Relaxed surfaces of In3RhS6 (Fdd2)

Miller indices refer to the conventional cell with roughly a = 10.4 Å, b = 7.4 Å, c = 21.6 Å. A slab's termination, or an adsorbate's site, needn't be the most stable one. Unless it was free, the lattice is the bulk crystal's, which may come from another functional.

A (100) slab (12 In, 4 Rh and 24 S atoms), relaxed in r2SCAN:
40
Lattice="7.4547 0 0 -3.7273 10.9834 0 0 0 22.9694" pbc="T T F"
S 0.293 7.126 6.815
S -0.251 3.672 7.147
S 7.151 0.136 7.384
S 3.91 0.194 7.491
Rh 5.559 1.809 7.583
S 3.89 3.66 7.58
In 1.725 9.116 7.627
In 1.748 5.266 7.698
In -1.722 5.599 7.666
S 3.685 7.155 7.772
S 5.612 1.772 9.82
In -3.676 10.872 9.919
In -0.011 10.958 10.048
In 3.72 3.684 10.182
S 2.022 5.641 10.239
Rh 3.723 7.246 10.179
S -1.94 9.008 10.202
S 1.979 9.026 10.159
S 5.431 5.645 10.255
S 1.873 1.758 10.422
S 3.736 7.249 12.547
S 0.159 0.15 12.73
S 3.567 0.154 12.714
Rh 1.859 1.754 12.79
S 0.115 3.535 12.81
S 3.652 3.516 12.767
In -1.871 9.175 12.788
In 5.58 5.467 12.921
In 1.915 5.38 13.05
S 0.021 7.264 13.149
S 1.822 1.664 15.198
In 3.869 0.107 15.303
In -0.139 3.625 15.342
In 3.611 10.757 15.271
Rh -0.032 7.3 15.387
S -1.701 9.152 15.389
S -1.681 5.686 15.478
S 1.56 5.628 15.585
S 1.613 9.163 15.822
S 5.884 1.634 16.155

A (100) slab with H added as an adsorbate (1 H, 12 In, 4 Rh and 24 S atoms, net moment 1 μB), relaxed in r2SCAN with the first 20 atoms held:
41
Lattice="7.4547 0 0 -3.7273 10.9834 0 0 0 22.9694" pbc="T T F"
S 0.293 7.126 5.565
S -0.251 3.672 5.897
S 7.151 0.136 6.134
S 3.91 0.194 6.241
Rh 5.559 1.809 6.333
S 3.89 3.66 6.33
In 1.748 5.266 6.448
In -1.722 5.599 6.416
In 1.725 9.116 6.377
S 3.685 7.155 6.522
S 5.612 1.772 8.57
In -3.676 10.872 8.669
In -0.011 10.958 8.798
In 3.72 3.684 8.932
Rh 3.723 7.246 8.929
S 1.979 9.026 8.909
S 2.022 5.641 8.989
S 5.431 5.645 9.005
S -1.94 9.008 8.952
S 1.873 1.758 9.172
S 3.727 7.259 11.313
S 0.217 0.116 11.526
S 3.611 0.154 11.476
Rh 1.902 1.773 11.549
S 3.635 3.532 11.51
In -1.805 9.127 11.527
S 0.127 3.494 11.589
In -1.857 5.51 11.68
S 0.004 7.263 11.807
In 1.891 5.401 11.882
In 3.924 0.09 14.004
S 1.962 1.782 13.973
In -3.542 10.89 14.044
In -0.192 3.61 14.102
Rh -0.105 7.199 14.242
S -1.645 9.192 14.243
S -1.769 5.593 14.254
S 1.498 5.531 14.437
S 1.671 8.937 14.432
S 5.926 1.452 14.97
H 1.73 9.154 15.761

A (100) slab with H added as an adsorbate (1 H, 12 In, 4 Rh and 24 S atoms, net moment 1 μB), relaxed in r2SCAN with the first 20 atoms held:
41
Lattice="7.4547 0 0 -3.7273 10.9834 0 0 0 22.9694" pbc="T T F"
S 0.293 7.126 5.565
S -0.251 3.672 5.897
S 7.151 0.136 6.134
S 3.91 0.194 6.241
Rh 5.559 1.809 6.333
S 3.89 3.66 6.33
In 1.748 5.266 6.448
In -1.722 5.599 6.416
In 1.725 9.116 6.377
S 3.685 7.155 6.522
S 5.612 1.772 8.57
In -3.676 10.872 8.669
In -0.011 10.958 8.798
In 3.72 3.684 8.932
Rh 3.723 7.246 8.929
S 1.979 9.026 8.909
S 2.022 5.641 8.989
S 5.431 5.645 9.005
S -1.94 9.008 8.952
S 1.873 1.758 9.172
S 3.728 7.255 11.312
S 3.619 0.162 11.454
S 3.644 3.527 11.505
In -1.79 9.128 11.532
S 0.231 0.102 11.559
Rh 1.908 1.765 11.55
S 0.116 3.475 11.587
In 5.583 5.488 11.7
In 1.881 5.378 11.838
S -0.011 7.238 11.788
H 2.019 8.867 12.88
In 3.999 0.105 13.975
S 2 1.781 13.972
In -0.163 3.606 14.107
In -3.486 10.881 14.106
Rh -0.059 7.199 14.214
S 1.79 8.944 14.209
S -1.734 5.601 14.272
S -1.549 9.206 14.254
S 1.533 5.528 14.394
S 5.964 1.461 14.989

A (100) slab (12 In, 4 Rh and 24 S atoms), relaxed in HSE06+D4 with the first 20 atoms held:
40
Lattice="7.4547 0 0 -3.7273 10.9834 0 0 0 22.9694" pbc="T T F"
S 0.293 7.126 5.565
S -0.251 3.672 5.897
S 7.151 0.136 6.134
S 3.91 0.194 6.241
Rh 5.559 1.809 6.333
S 3.89 3.66 6.33
In 1.748 5.266 6.448
In -1.722 5.599 6.416
In 1.725 9.116 6.377
S 3.685 7.155 6.522
S 5.612 1.772 8.57
In -3.676 10.872 8.669
In -0.011 10.958 8.798
In 3.72 3.684 8.932
Rh 3.723 7.246 8.929
S 1.979 9.026 8.909
S 2.022 5.641 8.989
S 5.431 5.645 9.005
S -1.94 9.008 8.952
S 1.873 1.758 9.172
S 3.727 7.243 11.273
S 0.179 0.16 11.421
S 3.557 0.161 11.408
Rh 1.866 1.757 11.5
S 0.122 3.517 11.476
S 3.647 3.508 11.481
In -1.867 9.174 11.486
In 5.574 5.489 11.605
In 1.907 5.363 11.723
S 0.019 7.25 11.803
S 1.835 1.636 13.892
In 3.62 10.751 13.928
In 3.867 0.105 13.964
In -0.156 3.616 13.971
Rh -0.035 7.291 14.033
S -1.697 9.127 14.029
S -1.673 5.679 14.118
S 1.535 5.602 14.225
S 1.621 9.181 14.428
S 5.909 1.636 14.787

A (100) slab with H added as an adsorbate (1 H, 12 In, 4 Rh and 24 S atoms, net moment 1 μB), relaxed in HSE06+D4 with the first 20 atoms held:
41
Lattice="7.4547 0 0 -3.7273 10.9834 0 0 0 22.9694" pbc="T T F"
S 0.293 7.126 5.565
S -0.251 3.672 5.897
S 7.151 0.136 6.134
S 3.91 0.194 6.241
Rh 5.559 1.809 6.333
S 3.89 3.66 6.33
In 1.748 5.266 6.448
In -1.722 5.599 6.416
In 1.725 9.116 6.377
S 3.685 7.155 6.522
S 5.612 1.772 8.57
In -3.676 10.872 8.669
In -0.011 10.958 8.798
In 3.72 3.684 8.932
Rh 3.723 7.246 8.929
S 1.979 9.026 8.909
S 2.022 5.641 8.989
S 5.431 5.645 9.005
S -1.94 9.008 8.952
S 1.873 1.758 9.172
S 3.712 7.265 11.286
S 3.62 0.155 11.412
S 0.254 0.129 11.472
Rh 1.935 1.778 11.507
S 0.16 3.461 11.508
S 3.643 3.529 11.467
In -1.795 9.123 11.483
In -1.865 5.566 11.619
S 0.006 7.263 11.696
In 1.885 5.386 11.801
In 3.979 0.061 13.9
S 2.062 1.782 13.921
In -0.212 3.611 13.973
In -3.439 10.945 13.962
S -1.785 5.562 14.142
Rh -0.115 7.185 14.149
S -1.648 9.189 14.129
S 1.477 5.498 14.325
S 1.637 8.889 14.318
S 5.99 1.427 14.857
H 1.709 9.088 15.648

A (100) slab with H added as an adsorbate (1 H, 12 In, 4 Rh and 24 S atoms, net moment 1 μB), relaxed in HSE06+D4 with the first 20 atoms held:
41
Lattice="7.4547 0 0 -3.7273 10.9834 0 0 0 22.9694" pbc="T T F"
S 0.293 7.126 5.565
S -0.251 3.672 5.897
S 7.151 0.136 6.134
S 3.91 0.194 6.241
Rh 5.559 1.809 6.333
S 3.89 3.66 6.33
In 1.748 5.266 6.448
In -1.722 5.599 6.416
In 1.725 9.116 6.377
S 3.685 7.155 6.522
S 5.612 1.772 8.57
In -3.676 10.872 8.669
In -0.011 10.958 8.798
In 3.72 3.684 8.932
Rh 3.723 7.246 8.929
S 1.979 9.026 8.909
S 2.022 5.641 8.989
S 5.431 5.645 9.005
S -1.94 9.008 8.952
S 1.873 1.758 9.172
S 3.717 7.261 11.284
S 3.626 0.161 11.393
S 0.267 0.111 11.503
Rh 1.938 1.769 11.509
S 0.149 3.446 11.505
S 3.651 3.523 11.461
In -1.775 9.12 11.488
In -1.869 5.546 11.635
S -0.001 7.242 11.665
In 1.88 5.365 11.773
H 2.019 8.848 12.815
In 4.045 0.075 13.871
S 2.092 1.775 13.92
In -0.188 3.612 13.978
In -3.393 10.929 14.015
Rh -0.061 7.189 14.12
S 1.751 8.904 14.136
S -1.556 9.203 14.145
S -1.747 5.579 14.156
S 1.514 5.495 14.289
S 6.024 1.439 14.862
